Relaxed structures from a DFT study of CH2CCH adsorbed on Si-terminated hexagonal MoSi2(10-11)

They can include metastable forms and reference structures, such as a clean host or a free molecule. Learned potentials proposed many of the starting structures, and made any amorphous part.

A slab (C3H3Mo18Si42), relaxed in rev-vdW-DF2 with the first 27 atoms held:
66
Lattice="10.3614 0 0 -1.1248 10.3002 0 0 0 22.5" pbc="T T F"
Si 4.466 0.665 6
Si 9.451 2.389 6.018
Si 7.545 4.098 6
Si 2.169 5.822 6.018
Si 0.262 7.532 6
Si 5.248 9.255 6.018
Si 1.502 1.751 6.596
Si 4.58 5.184 6.596
Si 7.659 8.617 6.596
Si 7.383 1.099 7.139
Mo 5.476 2.832 7.148
Si 0.1 4.532 7.139
Mo 8.555 6.265 7.148
Si 3.179 7.965 7.139
Mo 1.273 9.699 7.148
Mo 9.818 0.487 7.717
Mo 2.536 3.92 7.717
Mo 5.614 7.354 7.717
Si 3.408 1.566 8.296
Mo 8.417 3.292 8.287
Si 6.487 4.999 8.296
Mo 1.134 6.726 8.287
Si -0.796 8.433 8.296
Mo 4.213 10.159 8.287
Si 0.491 2.657 8.839
Si 3.57 6.09 8.839
Si 6.649 9.524 8.839
Si 1.391 0.378 9.384
Si 6.357 2.086 9.409
Si 4.48 3.802 9.364
Si 9.443 5.541 9.407
Si 7.537 7.231 9.359
Si 2.148 8.975 9.438
Si 8.752 1.472 10.049
Si 1.475 4.928 10.128
Si 4.55 8.341 10.079
Mo 2.357 2.574 10.498
Si 7.383 4.23 10.495
Mo 5.392 5.971 10.543
Mo 8.511 9.424 10.474
Si 4.279 0.813 10.576
Si 0.066 7.681 10.604
Mo 6.703 0.192 11.143
Mo 9.806 3.602 11.186
Mo 2.486 7.071 11.174
Mo 5.307 3.007 11.6
Mo 8.327 6.489 11.58
Mo 1.065 9.942 11.632
Si 0.196 1.165 11.805
Si 3.419 4.605 11.778
Si 6.553 8.198 11.836
Si 7.713 2.356 12.229
Si 0.198 5.748 12.284
Si 3.482 9.299 12.291
Si 6.569 4.972 12.676
Si 3.33 1.741 12.826
Si 4.623 7.11 12.755
Si 9.324 8.602 12.826
Si 8.689 0.001 12.89
Si 1.306 3.06 12.882
C 2.839 5.656 13.269
C 1.611 6.354 13.278
H 1.461 7.12 14.05
C 3.929 6.078 14.21
H 4.556 5.259 14.582
H 3.568 6.707 15.035

A slab (C3H3Mo18Si42), relaxed in rev-vdW-DF2 with the first 27 atoms held:
66
Lattice="10.3614 0 0 -1.1248 10.3002 0 0 0 22.5" pbc="T T F"
Si 4.466 0.665 6
Si 9.451 2.389 6.018
Si 7.545 4.098 6
Si 2.169 5.822 6.018
Si 0.262 7.532 6
Si 5.248 9.255 6.018
Si 1.502 1.751 6.596
Si 4.58 5.184 6.596
Si 7.659 8.617 6.596
Si 7.383 1.099 7.139
Mo 5.476 2.832 7.148
Si 0.1 4.532 7.139
Mo 8.555 6.265 7.148
Si 3.179 7.965 7.139
Mo 1.273 9.699 7.148
Mo 9.818 0.487 7.717
Mo 2.536 3.92 7.717
Mo 5.614 7.354 7.717
Si 3.408 1.566 8.296
Mo 8.417 3.292 8.287
Si 6.487 4.999 8.296
Mo 1.134 6.726 8.287
Si -0.796 8.433 8.296
Mo 4.213 10.159 8.287
Si 0.491 2.657 8.839
Si 3.57 6.09 8.839
Si 6.649 9.524 8.839
Si 4.468 3.808 9.343
Si 1.382 0.374 9.374
Si 6.361 2.089 9.406
Si 9.44 5.549 9.445
Si 7.545 7.239 9.395
Si 2.161 8.964 9.431
Si 8.757 1.509 10.146
Si 1.475 4.912 10.063
Si 4.577 8.348 10.091
Mo 2.312 2.559 10.487
Mo 5.45 5.985 10.486
Mo 8.494 9.431 10.48
Si 4.26 0.82 10.563
Si 7.324 4.228 10.557
Si 0.081 7.711 10.601
Mo 6.708 0.198 11.191
Mo 9.757 3.679 11.21
Mo 2.542 7.052 11.184
Mo 5.205 3.025 11.548
Mo 1.053 9.923 11.607
Mo 8.411 6.497 11.681
Si 3.341 4.679 11.81
Si 6.491 8.152 11.841
Si 0.303 1.294 11.877
Si 0.491 5.856 12.215
Si 3.459 9.308 12.242
Si 7.526 2.397 12.359
Si 8.793 0.056 12.846
Si 3.227 1.724 12.813
Si 4.622 6.906 12.839
Si 9.393 8.669 12.812
Si 1.472 3.446 12.861
Si 5.951 4.933 12.886
C 8.527 3.682 13.273
C 7.79 4.965 13.451
H 9.173 3.397 14.114
C 8.304 6.059 14.15
H 7.638 6.831 14.538
H 9.279 5.991 14.644

A slab (C3H3Mo18Si42), relaxed in rev-vdW-DF2 with the first 27 atoms held:
66
Lattice="10.3614 0 0 -1.1248 10.3002 0 0 0 22.5" pbc="T T F"
Si 4.466 0.665 6
Si 9.451 2.389 6.018
Si 7.545 4.098 6
Si 2.169 5.822 6.018
Si 0.262 7.532 6
Si 5.248 9.255 6.018
Si 1.502 1.751 6.596
Si 4.58 5.184 6.596
Si 7.659 8.617 6.596
Si 7.383 1.099 7.139
Mo 5.476 2.832 7.148
Si 0.1 4.532 7.139
Mo 8.555 6.265 7.148
Si 3.179 7.965 7.139
Mo 1.273 9.699 7.148
Mo 9.818 0.487 7.717
Mo 2.536 3.92 7.717
Mo 5.614 7.354 7.717
Si 3.408 1.566 8.296
Mo 8.417 3.292 8.287
Si 6.487 4.999 8.296
Mo 1.134 6.726 8.287
Si -0.796 8.433 8.296
Mo 4.213 10.159 8.287
Si 0.491 2.657 8.839
Si 3.57 6.09 8.839
Si 6.649 9.524 8.839
Si 1.374 0.38 9.386
Si 6.376 2.11 9.425
Si 4.47 3.793 9.388
Si 9.434 5.497 9.418
Si 7.553 7.23 9.404
Si 2.157 9.004 9.403
Si 4.509 8.339 10.035
Si 8.773 1.46 10.084
Si 1.481 4.893 10.056
Mo 2.361 2.561 10.479
Mo 5.444 6.006 10.515
Si 0.075 7.635 10.46
Mo 8.51 9.393 10.528
Si 4.281 0.826 10.58
Si 7.364 4.265 10.634
Mo 6.69 0.182 11.145
Mo 2.462 7.066 11.099
Mo 9.793 3.582 11.179
Mo 5.272 3.046 11.634
Mo 1.113 9.928 11.602
Mo 8.393 6.518 11.702
Si 6.34 8.115 11.727
Si 0.293 1.205 11.921
Si 3.304 4.669 11.857
Si 0.42 5.774 12.223
Si 3.498 9.23 12.247
Si 7.683 2.352 12.267
Si -0.553 8.418 12.646
Si 3.231 1.74 12.819
Si 7.56 10.275 12.798
Si 1.446 3.397 12.864
Si 5.932 5.098 12.915
Si 4.262 6.812 12.868
C 7.115 7.595 13.371
C 7.257 6.214 13.681
C 7.433 8.848 14.167
H 7.784 5.907 14.592
H 8.308 8.769 14.838
H 6.56 9.11 14.796
